Relaxed structures from a DFT study of interstitial H near the interface of monoclinic ZrO2(001) on amorphous SiO2

They can include metastable forms and reference structures, such as a clean host or a free molecule. Learned potentials proposed many of the starting structures, and made any amorphous part.

A periodic cell (HO178Si39Zr50, charge +1), relaxed in r2SCAN:
268
Lattice="11.5549 0 0 0.1303 11.6515 0 0 0 26.6745" pbc="T T T"
O 10.604 1.856 0.107
O 0.556 4.126 0.052
O 2.905 8.713 0.092
O 8.025 8.922 0.107
O 3.488 11.424 0.067
O 1.184 6.809 0.206
O 6.223 4.202 0.31
O 2.802 2.305 0.492
O 9.752 5.358 0.544
O 0.603 9.395 0.499
O 7.511 0.28 0.616
Zr 5.74 11.497 0.684
O 5.487 7.077 0.772
Zr 3.56 6.83 0.997
Zr 10.092 9.087 0.991
Zr 0.808 2.258 1.245
Zr 7.839 4.528 1.242
Zr 9.199 0.795 1.404
Zr 4.782 3.22 1.395
Zr 0.15 5.636 1.596
Zr 2.442 10.188 1.553
Zr 6.881 8.047 1.673
O 1.219 0.328 1.794
O 8.392 2.717 1.827
O 3.672 4.928 1.78
O 5.935 9.816 1.906
O 10.755 7.43 2.036
O 5.516 1.468 2.372
O 10.21 10.787 2.416
O 7.811 6.217 2.477
O 0.922 3.818 2.564
O 3.323 8.448 2.586
O 8.7 8.732 2.74
O 10.914 1.76 2.766
O 6.356 4.045 2.845
O 1.745 6.327 2.824
O 3.913 11.059 2.785
O 3.549 2.865 3.239
O 10.412 5.163 3.247
O 8.188 0.56 3.292
O 1.255 9.818 3.276
O 5.929 7.64 3.509
Zr 0.223 0.008 3.687
Zr 7.21 2.318 3.721
Zr 2.656 4.652 3.738
Zr 9.584 7.034 3.743
Zr 4.891 9.432 3.776
Zr 4.01 1.068 4.041
Zr 1.797 8.011 4.147
Zr 8.746 10.395 4.11
Zr 10.949 3.39 4.177
Zr 6.379 5.739 4.189
O 1.963 0.772 4.453
O 4.373 5.412 4.521
O 6.726 10.096 4.503
O 8.938 3.048 4.551
O 11.336 7.597 4.613
O 5.902 1.333 5.062
O 1.312 3.669 5.137
O 8.282 5.983 5.149
O 10.629 10.646 5.074
O 3.674 8.32 5.191
O 11.255 1.481 5.382
O 6.67 3.81 5.429
O 9.045 8.454 5.416
O 4.429 10.812 5.387
O 2.099 6.125 5.455
O 3.619 2.092 5.931
O 1.376 9.079 5.939
O 8.349 11.427 5.949
O 10.578 4.444 5.992
O 6.006 6.665 6.087
Zr 1.611 1.748 6.337
Zr 6.344 11.051 6.344
Zr 8.551 4.09 6.398
Zr 3.967 6.406 6.43
Zr 10.951 8.688 6.393
Zr 9.983 0.422 6.74
Zr 5.357 2.772 6.75
Zr 0.779 5.107 6.821
Zr 7.764 7.409 6.823
Zr 3.138 9.733 6.78
O 2.191 11.55 7.114
O 9.072 2.27 7.204
O 4.423 4.578 7.21
O 6.798 9.209 7.168
O 11.433 6.921 7.302
O 6.25 1.068 7.706
O 10.961 10.373 7.69
O 1.655 3.393 7.765
O 8.634 5.712 7.823
O 4.03 8.032 7.818
O 0.113 1.291 8.012
O 4.834 10.601 7.995
O 7.081 3.651 8.051
O 2.474 5.962 8.103
O 9.44 8.255 8.097
O 1.996 9.362 8.546
O 8.864 0.076 8.559
O 4.285 2.44 8.593
O 11.217 4.741 8.677
O 6.695 7.087 8.741
Zr 1.102 11.2 8.947
Zr 7.978 1.891 8.964
Zr 3.344 4.241 9.043
Zr 5.712 8.883 9.012
Zr 10.317 6.573 9.138
Zr 4.734 0.603 9.34
Zr 0.158 2.921 9.424
Zr 9.445 9.922 9.398
Zr 7.146 5.255 9.482
Zr 2.506 7.62 9.502
O 2.734 0.207 9.771
O 7.457 9.583 9.816
O 5.137 4.917 9.949
O 9.719 2.428 9.969
O 0.534 7.157 10.002
O 6.628 0.848 10.32
O 11.323 10.21 10.267
O 2.023 3.194 10.378
O 9.008 5.439 10.481
O 4.432 7.802 10.465
O 0.469 0.99 10.623
O 7.396 3.318 10.6
O 5.191 10.31 10.602
O 2.853 5.637 10.71
O 9.768 7.973 10.82
O 4.344 1.641 11.152
O 2.106 8.96 11.17
O 9.02 11.072 11.199
O 11.331 3.93 11.325
Zr 2.321 1.21 11.617
O 6.744 6.188 11.611
Zr 9.287 3.678 11.656
Zr 4.739 5.979 11.712
Zr 7.118 10.536 11.693
Zr 6.169 2.228 11.845
Zr 0.104 8.338 11.791
Zr 10.815 11.642 11.898
Zr 3.851 9.556 11.97
Zr 1.56 4.638 12.103
Zr 8.48 7.089 12.454
O 7.609 8.837 12.483
O 3.08 11.264 12.487
O 5.027 3.869 12.591
O 1.474 6.96 12.641
O 11.055 9.934 12.787
O 9.708 1.673 12.927
O 2.553 2.909 12.946
O 7.251 0.692 12.99
O 7.658 3.114 13.127
O 4.002 7.816 13.109
O 0.682 0.641 13.239
O 9.441 4.975 13.185
O 5.517 10.597 13.197
O 10.569 7.132 13.29
O 3.304 5.472 13.367
Si 4.016 3.101 13.62
O 4.788 1.592 13.732
Si 8.295 1.743 13.703
O 0.484 4.846 13.738
Si 2.718 6.961 13.67
Si 10.675 5.637 14.022
Si 5.016 0.033 14.319
O 1.565 9.891 14.353
O 8.15 6.978 14.464
Si 0.814 11.367 14.549
O 3.923 3.559 15.127
O 2.269 7.47 15.155
O 3.936 11.09 15.168
O 10.86 11.119 15.156
O 8.185 1.74 15.355
O 6.1 0.242 15.539
O 10.487 5.422 15.625
Si 1.59 8.866 15.626
O 9.03 9.193 15.633
O 1.509 0.384 15.801
Si 8.322 7.73 15.857
O 11.6 8.746 16.089
Si 10.415 9.864 16.091
Si 6.837 1.466 16.208
Si 2.898 11.188 16.384
O 6.864 7.926 16.522
O 5.965 2.759 16.598
Si 4.552 3.63 16.584
O 2.444 9.666 16.77
O 4.755 5.191 16.899
O 9.146 6.983 17.072
Si 10.357 5.915 17.152
O 3.42 0.316 17.635
O 3.461 2.984 17.569
O 0.185 6.608 17.633
O 10.224 10.447 17.585
O 4.626 7.773 17.717
O 7.306 0.809 17.782
Si 6.134 8.367 17.863
O 6.374 9.986 17.946
Si 4.224 6.223 18.039
H 8.04 1.307 18.179
O 10.103 4.751 18.302
O 2.65 6.083 18.267
Si 3.046 1.687 18.424
O 1.475 1.673 18.76
Si 1.204 6.452 18.868
Si 7.042 11.067 18.9
Si 10.145 10.702 19.159
O 6.686 7.812 19.296
O 5.035 5.759 19.354
O 10.75 0.44 19.512
O 8.522 10.849 19.484
O 3.979 1.757 19.727
O 1.306 7.831 19.686
Si 10.799 4.451 19.772
O 0.639 5.276 19.827
Si 0.356 1.5 19.922
O 11.119 2.893 20.035
O 10.83 9.515 20.003
O 5.949 11.511 19.957
Si 6.198 6.524 20.165
O 7.452 5.549 20.39
O 1.812 10.252 20.513
Si 0.731 9.031 20.571
Si 4.794 0.849 20.769
O 9.851 4.89 21.008
O 1.141 1.019 21.274
O 5.838 1.792 21.537
O 3.657 0.044 21.618
Si 8.38 5.063 21.628
O 5.531 6.909 21.596
Si 2.18 11.358 21.66
O 5.27 4.284 22.055
O 0.557 8.588 22.116
O 7.779 3.631 22.174
Si 6.27 3.067 22.43
Si 5.086 5.778 22.677
O 8.354 6.222 22.776
O 1.721 10.714 23.09
O 3.588 5.898 23.199
Si 0.756 9.429 23.489
O 6.077 2.512 23.941
O 6.064 5.894 23.959
O 10.877 9.909 24.024
Si 7.467 6.659 24.086
O 7.213 8.232 24.315
O 10.222 0.708 24.396
O 1.717 4.727 24.408
O 11.352 3 24.474
O 8.376 10.495 24.549
O 3.558 1.454 24.633
Si 3.229 5.21 24.637
O 1.359 8.485 24.649
O 10.793 5.523 24.815
Si 9.901 10.868 24.87
Si 4.829 2.459 24.956
O 4.163 3.922 24.982
Si 0.341 4.387 25.12
Si 11.201 1.621 25.263
Si 7.37 9.492 25.349
O 8.229 6.077 25.396
O 1.145 1.054 25.697
O 3.463 6.239 25.804
Si 9.786 6.259 25.843
O 6.03 10.275 25.765
Si 2.775 1.097 26.018
O 10.232 7.773 26.062
Si 1.403 8.293 26.253
O 5.269 1.861 26.411
O 10.059 10.861 26.486

A periodic cell (HO178Si39Zr50, charge -1), relaxed in r2SCAN:
268
Lattice="11.5549 0 0 0.1303 11.6515 0 0 0 26.6745" pbc="T T T"
O 10.6 1.837 0.109
O 0.552 4.104 0.061
O 2.891 8.695 0.084
O 8.017 8.876 0.096
O 3.478 11.398 0.062
O 6.206 4.176 0.318
O 1.199 6.777 0.251
O 2.793 2.274 0.503
O 9.736 5.335 0.541
O 0.59 9.358 0.49
O 7.509 0.257 0.616
Zr 5.747 11.461 0.622
O 5.477 7.043 0.788
Zr 3.542 6.805 0.991
Zr 10.077 9.063 0.983
Zr 0.798 2.241 1.244
Zr 7.822 4.514 1.24
Zr 9.198 0.78 1.404
Zr 4.759 3.194 1.394
Zr 2.422 10.166 1.545
Zr 0.128 5.61 1.602
Zr 6.86 8.038 1.668
O 1.194 0.303 1.787
O 8.377 2.704 1.821
O 3.642 4.908 1.778
O 5.892 9.801 1.88
O 10.734 7.411 2.039
O 5.495 1.452 2.381
O 10.192 10.771 2.422
O 7.792 6.207 2.475
O 0.898 3.799 2.571
O 3.298 8.427 2.584
O 8.678 8.725 2.733
O 10.896 1.744 2.766
O 6.337 4.036 2.849
O 3.87 11.04 2.8
O 1.713 6.305 2.85
O 3.528 2.855 3.239
O 8.179 0.557 3.294
O 10.386 5.152 3.253
O 1.232 9.803 3.275
O 5.919 7.641 3.515
Zr 7.187 2.307 3.72
Zr 2.635 4.641 3.746
Zr 9.561 7.027 3.741
Zr 0.337 11.647 3.688
Zr 4.866 9.427 3.773
Zr 3.991 1.055 4.04
Zr 8.725 10.388 4.11
Zr 10.924 3.379 4.183
Zr 6.356 5.732 4.189
Zr 1.774 8 4.151
O 1.937 0.78 4.445
O 8.912 3.048 4.549
O 4.349 5.413 4.518
O 6.698 10.114 4.481
O 11.309 7.595 4.613
O 5.882 1.333 5.064
O 1.288 3.67 5.14
O 8.259 5.983 5.147
O 10.608 10.645 5.076
O 3.652 8.323 5.19
O 11.23 1.483 5.381
O 6.646 3.813 5.433
O 9.016 8.456 5.405
O 4.404 10.814 5.382
O 2.078 6.125 5.468
O 3.596 2.091 5.928
O 1.351 9.07 5.942
O 10.555 4.439 5.996
O 8.326 11.414 5.954
O 5.983 6.653 6.09
Zr 1.585 1.756 6.341
Zr 6.314 11.057 6.343
Zr 8.523 4.097 6.406
Zr 3.943 6.41 6.441
Zr 10.92 8.695 6.392
Zr 9.955 0.432 6.748
Zr 5.33 2.78 6.755
Zr 0.753 5.112 6.832
Zr 7.737 7.414 6.823
Zr 3.111 9.739 6.784
O 6.744 9.2 7.132
O 2.152 11.551 7.092
O 9.037 2.278 7.196
O 4.397 4.588 7.212
O 11.403 6.928 7.295
O 6.222 1.075 7.702
O 10.935 10.379 7.689
O 1.628 3.4 7.766
O 8.608 5.72 7.819
O 4.005 8.036 7.818
O 0.085 1.306 8.007
O 4.804 10.615 7.983
O 7.055 3.662 8.063
O 2.451 5.968 8.117
O 9.408 8.27 8.075
O 8.861 0.109 8.564
O 4.259 2.459 8.583
O 1.985 9.381 8.552
O 11.196 4.76 8.682
O 6.684 7.107 8.749
Zr 7.956 1.911 8.982
Zr 5.687 8.901 9.012
Zr 1.079 11.222 8.95
Zr 3.318 4.256 9.066
Zr 10.284 6.593 9.138
Zr 4.706 0.625 9.34
Zr 0.124 2.939 9.44
Zr 9.431 9.935 9.401
Zr 7.117 5.271 9.507
Zr 2.491 7.635 9.522
O 2.7 0.265 9.733
O 7.422 9.67 9.742
O 9.683 2.468 9.963
O 5.108 4.92 9.964
O 0.506 7.177 9.992
O 6.597 0.883 10.318
O 11.315 10.236 10.264
O 1.989 3.223 10.38
O 8.987 5.468 10.474
O 4.421 7.822 10.464
O 0.435 1.015 10.612
O 7.374 3.344 10.624
O 5.152 10.339 10.578
O 2.834 5.654 10.735
O 9.733 8.033 10.773
O 4.316 1.682 11.131
O 2.098 8.958 11.172
O 9.004 11.086 11.189
O 11.295 3.932 11.343
Zr 2.293 1.249 11.616
O 6.71 6.178 11.612
Zr 9.248 3.692 11.703
Zr 7.076 10.599 11.662
Zr 4.705 5.975 11.754
Zr 11.642 8.368 11.778
Zr 10.659 0.023 11.915
Zr 6.133 2.258 11.878
Zr 3.857 9.566 11.981
Zr 1.514 4.667 12.152
O 7.488 8.85 12.347
Zr 8.451 7.142 12.428
O 3.041 11.268 12.411
O 4.988 3.892 12.645
O 1.449 6.968 12.634
O 11.024 9.956 12.771
O 9.663 1.706 12.91
O 7.228 0.723 12.954
O 2.524 2.942 12.954
O 3.985 7.798 13.096
O 0.699 0.71 13.194
O 7.629 3.13 13.155
O 9.357 5.053 13.176
O 10.544 7.164 13.196
O 5.479 10.63 13.163
O 3.25 5.483 13.414
O 4.738 1.59 13.7
Si 8.261 1.751 13.746
Si 3.976 3.101 13.677
O 0.388 4.88 13.741
Si 2.68 6.987 13.684
Si 10.596 5.712 14.031
Si 5.023 0.047 14.337
O 1.563 9.981 14.32
O 8.19 7.228 14.406
Si 0.848 11.471 14.537
O 2.212 7.552 15.127
O 10.878 11.275 15.089
O 3.852 3.494 15.194
O 3.939 11.075 15.164
O 8.196 1.697 15.363
O 6.135 0.255 15.473
O 10.364 5.6 15.607
Si 1.517 8.945 15.595
O 8.942 9.509 15.594
O 1.568 0.483 15.761
Si 8.319 7.995 15.812
O 11.504 8.86 15.95
Si 10.391 10.054 16.065
Si 6.894 1.383 16.337
Si 2.904 11.228 16.387
O 5.982 2.723 16.543
O 6.84 8.001 16.452
Si 4.589 3.576 16.627
O 2.358 9.729 16.755
O 4.78 5.158 16.874
O 9.245 7.373 16.983
Si 10.307 6.153 17.155
O 0.247 6.722 17.488
O 3.438 0.319 17.638
O 10.394 10.624 17.56
O 3.542 2.96 17.68
O 4.652 7.74 17.701
O 7.247 0.743 17.772
Si 6.159 8.358 17.862
Si 4.215 6.193 18.005
O 6.407 9.943 18.016
O 2.641 6.072 18.177
O 9.899 5.176 18.33
Si 3.088 1.655 18.516
H 10.116 3.007 18.771
Si 1.145 6.29 18.763
Si 7.156 11.142 18.809
O 1.533 1.622 18.882
O 6.728 7.676 19.235
Si 10.233 10.762 19.161
O 4.978 5.707 19.344
O 0.594 4.957 19.445
O 8.617 10.781 19.427
Si 10.693 4.115 19.584
O 10.851 0.435 19.682
O 4.039 1.628 19.806
O 1.203 7.543 19.798
O 10.928 9.484 19.892
O 6.113 11.461 19.994
Si 0.479 1.474 20.143
Si 6.195 6.425 20.116
O 7.388 5.4 20.381
Si 0.727 8.868 20.548
O 1.941 9.969 20.544
O 11.482 2.881 20.585
Si 4.899 0.693 20.789
O 9.838 4.725 20.901
O 1.333 0.77 21.362
Si 8.415 4.938 21.546
O 5.542 6.833 21.563
O 3.944 11.43 21.61
O 5.83 1.669 21.666
Si 2.339 11.099 21.657
O 5.257 4.191 22.074
O 0.444 8.52 22.12
O 7.783 3.551 22.197
Si 6.285 2.99 22.447
Si 5.108 5.706 22.64
O 8.386 6.126 22.711
O 1.886 10.474 23.114
O 3.618 5.848 23.202
Si 0.786 9.316 23.477
O 6.087 5.844 23.927
O 6.107 2.513 24.001
Si 7.507 6.583 24.002
O 10.975 9.916 24.088
O 7.26 8.164 24.275
O 10.203 0.694 24.411
O 1.742 4.695 24.433
O 11.348 2.989 24.485
O 8.424 10.424 24.537
O 3.564 1.441 24.643
Si 3.253 5.188 24.638
O 1.32 8.329 24.65
O 10.828 5.519 24.829
Si 9.934 10.838 24.874
Si 4.838 2.443 24.969
O 4.165 3.902 25.051
Si 0.356 4.367 25.119
Si 11.195 1.607 25.257
O 8.248 6.025 25.348
Si 7.398 9.421 25.305
O 1.138 1.039 25.698
O 6.063 10.227 25.725
O 3.467 6.236 25.799
Si 9.783 6.228 25.83
Si 2.768 1.077 26.013
O 10.225 7.742 26.074
Si 1.392 8.246 26.251
O 5.262 1.825 26.429
O 10.05 10.844 26.5

A periodic cell (HO178Si39Zr50, charge -1), relaxed in r2SCAN:
268
Lattice="11.5549 0 0 0.1303 11.6515 0 0 0 26.6745" pbc="T T T"
O 10.61 1.866 0.121
O 0.561 4.133 0.065
O 2.912 8.718 0.105
O 8.028 8.92 0.114
O 3.491 11.427 0.071
O 1.188 6.819 0.211
O 6.237 4.202 0.319
O 2.81 2.304 0.508
O 9.747 5.363 0.538
O 0.608 9.398 0.504
O 7.516 0.28 0.631
Zr 5.745 11.498 0.684
O 5.487 7.072 0.796
Zr 3.555 6.828 1.013
Zr 10.097 9.086 0.995
Zr 0.816 2.257 1.256
Zr 7.851 4.526 1.253
Zr 9.209 0.791 1.416
Zr 4.791 3.218 1.396
Zr 0.156 5.639 1.601
Zr 2.449 10.19 1.563
Zr 6.887 8.046 1.681
O 1.224 0.326 1.8
O 8.403 2.714 1.831
O 3.678 4.922 1.782
O 5.937 9.813 1.905
O 10.76 7.429 2.038
O 5.524 1.467 2.373
O 10.221 10.783 2.429
O 7.821 6.216 2.484
O 0.932 3.818 2.573
O 3.332 8.447 2.597
O 8.708 8.73 2.744
O 10.924 1.758 2.776
O 1.758 6.326 2.824
O 3.922 11.059 2.788
O 6.366 4.043 2.853
O 3.564 2.865 3.248
O 10.422 5.162 3.249
O 8.204 0.56 3.304
O 1.268 9.817 3.287
O 5.947 7.642 3.522
Zr 0.234 0.008 3.703
Zr 7.222 2.318 3.732
Zr 2.666 4.649 3.748
Zr 9.592 7.034 3.753
Zr 4.902 9.432 3.784
Zr 4.023 1.066 4.051
Zr 8.76 10.391 4.124
Zr 10.963 3.388 4.192
Zr 6.392 5.735 4.201
Zr 1.811 8.007 4.162
O 1.975 0.774 4.452
O 8.952 3.05 4.549
O 4.385 5.41 4.519
O 6.738 10.101 4.496
O 11.348 7.593 4.611
O 5.917 1.329 5.062
O 1.33 3.663 5.146
O 10.646 10.642 5.082
O 8.299 5.978 5.153
O 3.691 8.316 5.197
O 11.269 1.478 5.39
O 6.686 3.805 5.435
O 9.059 8.448 5.417
O 4.441 10.809 5.386
O 2.113 6.119 5.459
O 3.634 2.08 5.937
O 10.595 4.43 6.002
O 1.39 9.06 5.95
O 8.364 11.407 5.96
O 6.021 6.646 6.094
Zr 1.624 1.738 6.355
Zr 8.565 4.077 6.417
Zr 3.98 6.393 6.445
Zr 10.963 8.674 6.408
Zr 6.356 11.037 6.355
Zr 9.999 0.411 6.762
Zr 5.374 2.763 6.764
Zr 0.799 5.093 6.846
Zr 7.782 7.394 6.839
Zr 3.156 9.722 6.796
O 2.2 11.536 7.101
O 9.076 2.253 7.195
O 4.441 4.569 7.211
O 6.804 9.187 7.151
O 11.45 6.907 7.3
O 6.264 1.053 7.7
O 10.978 10.354 7.694
O 1.678 3.374 7.777
O 8.655 5.693 7.825
O 4.05 8.012 7.82
O 0.13 1.278 8.019
O 4.85 10.584 7.987
O 7.097 3.636 8.061
O 2.493 5.942 8.111
O 9.455 8.237 8.092
O 8.893 0.07 8.568
O 4.31 2.436 8.59
O 2.032 9.356 8.558
O 11.249 4.73 8.687
O 6.725 7.073 8.746
Zr 7.992 1.881 8.988
Zr 5.73 8.866 9.022
Zr 1.133 11.197 8.967
Zr 3.369 4.231 9.069
Zr 10.332 6.558 9.159
Zr 4.751 0.594 9.349
Zr 9.475 9.905 9.414
Zr 0.183 2.91 9.458
Zr 7.171 5.239 9.515
Zr 2.535 7.606 9.532
O 2.751 0.227 9.748
O 7.476 9.591 9.784
O 9.737 2.429 9.947
O 5.16 4.891 9.959
O 0.557 7.138 10
O 6.646 0.842 10.313
O 11.365 10.201 10.264
O 2.059 3.185 10.397
O 9.041 5.416 10.474
O 4.467 7.791 10.465
O 0.502 0.985 10.637
O 7.42 3.304 10.619
O 5.206 10.298 10.582
O 2.884 5.621 10.73
O 9.792 7.966 10.806
O 4.366 1.62 11.138
O 2.138 8.908 11.179
O 9.058 11.032 11.194
O 11.36 3.883 11.345
O 6.77 6.154 11.609
Zr 2.363 1.214 11.659
Zr 9.304 3.63 11.69
Zr 7.13 10.538 11.683
Zr 4.761 5.913 11.761
Zr 0.136 8.304 11.805
Zr 6.178 2.208 11.893
Zr 10.856 11.617 11.912
Zr 3.904 9.519 11.984
Zr 1.608 4.593 12.161
O 7.595 8.819 12.438
O 3.057 11.206 12.422
Zr 8.487 7.079 12.478
O 5.052 3.848 12.615
O 1.493 6.926 12.662
O 11.073 9.895 12.778
O 7.294 0.662 12.927
O 9.734 1.65 12.861
O 2.626 2.896 12.995
O 7.708 3.062 13.143
O 4.036 7.76 13.103
O 9.438 4.974 13.176
O 5.501 10.581 13.157
O 0.711 0.619 13.251
O 10.579 7.112 13.28
O 3.313 5.44 13.377
O 4.821 1.547 13.698
Si 8.343 1.676 13.715
O 0.472 4.814 13.741
Si 2.744 6.931 13.691
Si 4.087 3.094 13.757
Si 10.673 5.622 14.027
Si 5.092 0.009 14.343
O 1.599 9.869 14.335
O 8.141 7.006 14.456
Si 0.852 11.346 14.569
O 10.893 11.088 15.143
O 4.063 3.593 15.214
O 2.289 7.452 15.156
O 3.985 11.111 15.191
O 8.342 1.557 15.32
O 6.275 0.105 15.416
O 10.472 5.425 15.619
Si 1.613 8.852 15.62
O 9.057 9.177 15.64
O 1.547 0.353 15.809
Si 8.29 7.747 15.872
O 11.621 8.727 16.061
Si 10.438 9.854 16.108
Si 6.96 1.335 16.227
O 6.068 2.645 16.179
Si 2.942 11.169 16.412
O 6.834 7.972 16.503
Si 4.756 3.604 16.805
O 4.615 5.305 16.774
O 2.473 9.639 16.752
O 9.085 6.947 17.064
Si 10.312 5.901 17.153
O 3.338 2.865 17.37
O 0.112 6.628 17.641
O 10.291 10.416 17.602
O 3.387 0.235 17.718
O 7.242 0.781 17.728
O 4.586 7.84 17.702
Si 6.094 8.425 17.854
Si 4.171 6.272 17.959
O 6.315 10.015 17.951
H 5.442 3.593 18.137
O 10.079 4.723 18.282
O 2.591 6.178 18.252
Si 3 1.69 18.371
O 1.421 1.632 18.735
Si 7.031 11.218 18.759
Si 1.152 6.474 18.863
Si 10.064 10.722 19.162
O 4.934 5.829 19.327
O 6.671 7.806 19.258
O 8.462 10.807 19.439
O 10.707 0.434 19.543
O 3.887 1.806 19.715
O 1.201 7.839 19.707
Si 10.772 4.433 19.75
O 0.6 5.278 19.812
Si 0.323 1.485 19.905
O 5.939 11.58 19.896
O 11.114 2.894 20.057
Si 6.137 6.537 20.108
O 10.746 9.542 20.05
O 7.378 5.543 20.365
O 1.755 10.247 20.511
Si 0.647 9.053 20.575
Si 4.76 0.87 20.681
O 9.804 4.891 20.971
O 1.113 1.021 21.274
O 5.749 1.804 21.549
O 3.638 0.036 21.56
Si 8.329 5.059 21.573
O 5.512 6.922 21.576
Si 2.168 11.368 21.623
O 5.228 4.299 22.072
O 0.516 8.605 22.135
O 7.737 3.637 22.155
Si 6.227 3.068 22.399
Si 5.074 5.803 22.656
O 8.333 6.217 22.741
O 1.731 10.725 23.08
O 3.585 5.925 23.219
Si 0.769 9.451 23.485
O 6.075 2.532 23.936
O 6.049 5.926 23.951
Si 7.467 6.661 24.05
O 10.903 9.93 24.073
O 7.234 8.238 24.311
O 10.215 0.726 24.42
O 1.733 4.73 24.429
O 11.359 3.012 24.489
O 3.557 1.469 24.642
Si 3.246 5.223 24.645
O 8.387 10.503 24.569
O 1.374 8.502 24.652
O 10.812 5.536 24.823
Si 9.909 10.881 24.889
Si 4.836 2.468 24.95
O 4.168 3.932 25.015
Si 0.354 4.397 25.13
Si 11.205 1.634 25.275
Si 7.38 9.488 25.349
O 8.238 6.079 25.364
O 1.147 1.067 25.715
O 3.468 6.247 25.822
Si 9.784 6.263 25.834
O 6.04 10.271 25.772
Si 2.782 1.105 26.024
O 10.231 7.776 26.07
Si 1.412 8.302 26.251
O 5.276 1.862 26.41
O 10.059 10.874 26.509
